Relaxed structures: AlAs0.1875P0.8125/AlP on Al0.75Ga0.25P(001)

Each layer is strained to the substrate's lattice, and an alloy is one quasirandom cell.

Bulk AlAs0.1875P0.8125, strained in its (001) plane (AlAs0.1875P0.8125), relaxed in r2SCAN+rVV10:
{"group": "C2", "cell": {"a": 10.912, "b": 10.912, "c": 11.086, "beta": 90.0}, "sites": [["Al", "4c", 0.124, 0.6249, 0.3749], ["Al", "4c", 0.1243, 0.6246, 0.8741], ["Al", "4c", 0.1244, 0.3755, 0.6258], ["Al", "4c", 0.1271, 0.3781, 0.1292], ["Al", "4c", 0.1272, 0.872, 0.621], ["Al", "4c", 0.1275, 0.8722, 0.1219], ["Al", "4c", 0.1276, 0.1277, 0.3782], ["Al", "4c", 0.1304, 0.125, 0.8748], ["As", "2a", 0, 0.2518, 0], ["As", "4c", 0.0002, 0.9991, 0.251], ["P", "2a", 0, 0.7481, 0], ["P", "2b", 0, 0.2519, 0.5], ["P", "2b", 0, 0.7481, 0.5], ["P", "4c", 0.0001, 0.5009, 0.749], ["P", "4c", 0.248, 0.4999, 0.9999], ["P", "4c", 0.2481, 0.5, 0.5], ["P", "4c", 0.249, 0.7502, 0.2512], ["P", "4c", 0.249, 0.7499, 0.749]]}

A superlattice of the two layers (48 Al, 5 As and 43 P atoms), relaxed in r2SCAN:
96
Lattice="7.716 0 0 0 7.716 0 0 0 33.0379" pbc="T T T"
Al 0.001 3.858 0.704
Al 3.857 3.868 0.688
Al 3.898 7.706 0.656
Al 7.675 7.715 0.672
P 1.937 3.868 2.074
P 5.779 3.868 2.058
As 1.936 7.705 2.076
P 5.778 7.706 2.076
Al 5.745 1.94 3.417
Al 1.972 1.97 3.466
Al 1.931 5.746 3.505
Al 5.784 5.775 3.456
As 7.7 1.944 4.849
P 3.875 1.945 4.853
P 3.873 5.771 4.853
P 7.7 5.77 4.851
Al 3.866 3.86 6.248
Al 3.899 7.714 6.202
Al 7.674 7.675 6.237
Al 7.708 3.897 6.282
P 1.937 3.864 7.632
P 5.779 3.864 7.633
As 1.937 7.711 7.632
P 5.778 7.71 7.634
Al 5.787 1.937 8.996
Al 1.929 1.97 9.042
Al 1.934 5.746 9.049
Al 5.781 5.779 9.004
P 3.873 1.945 10.39
P 7.7 1.945 10.39
P 3.873 5.771 10.389
P 7.7 5.772 10.391
Al 7.675 0.001 11.736
Al 3.897 7.71 11.728
Al 3.87 3.864 11.778
Al 7.704 3.858 11.786
P 1.935 3.868 13.142
As 1.934 7.708 13.143
P 5.78 7.708 13.144
P 5.781 3.866 13.161
Al 5.746 1.927 14.503
Al 1.972 1.971 14.535
Al 5.785 5.788 14.54
Al 1.93 5.746 14.572
P 3.867 1.935 15.93
As 7.708 1.935 15.928
P 3.866 5.781 15.926
P 7.708 5.781 15.927
Al 3.868 3.862 17.306
Al 7.707 3.898 17.343
Al 0.001 7.676 17.331
Al 3.858 7.713 17.294
P 1.939 3.866 18.681
P 5.777 3.866 18.699
P 1.939 7.708 18.68
P 5.778 7.708 18.681
Al 1.93 1.929 20.042
Al 5.786 1.926 20.047
Al 1.939 5.787 20.057
Al 5.777 5.791 20.062
P 0.002 1.928 21.412
P 3.857 1.928 21.415
P 0.002 5.788 21.415
P 3.857 5.788 21.433
Al 0.001 0.001 22.783
Al 3.857 0.004 22.789
Al 0 3.857 22.781
Al 3.858 3.854 22.788
P 1.928 0.001 24.152
P 5.789 0.001 24.152
P 1.928 3.857 24.152
P 5.789 3.857 24.152
Al 1.928 1.928 25.518
Al 5.788 1.929 25.52
Al 1.929 5.788 25.517
Al 5.787 5.787 25.518
P 0.001 1.928 26.884
P 3.857 1.928 26.885
P 0.001 5.788 26.885
P 3.857 5.788 26.885
Al 0.004 3.857 28.248
Al 3.854 3.858 28.25
Al 0 0.001 28.253
Al 3.858 0 28.255
P 1.928 0.002 29.623
P 5.788 0.002 29.622
P 1.928 3.856 29.622
P 5.788 3.856 29.605
Al 1.928 1.928 30.994
Al 5.788 1.938 30.982
Al 1.925 5.787 30.987
Al 5.791 5.777 30.975
P 3.864 5.778 32.336
P 3.864 1.937 32.355
P 7.71 1.937 32.359
P 7.71 5.779 32.356
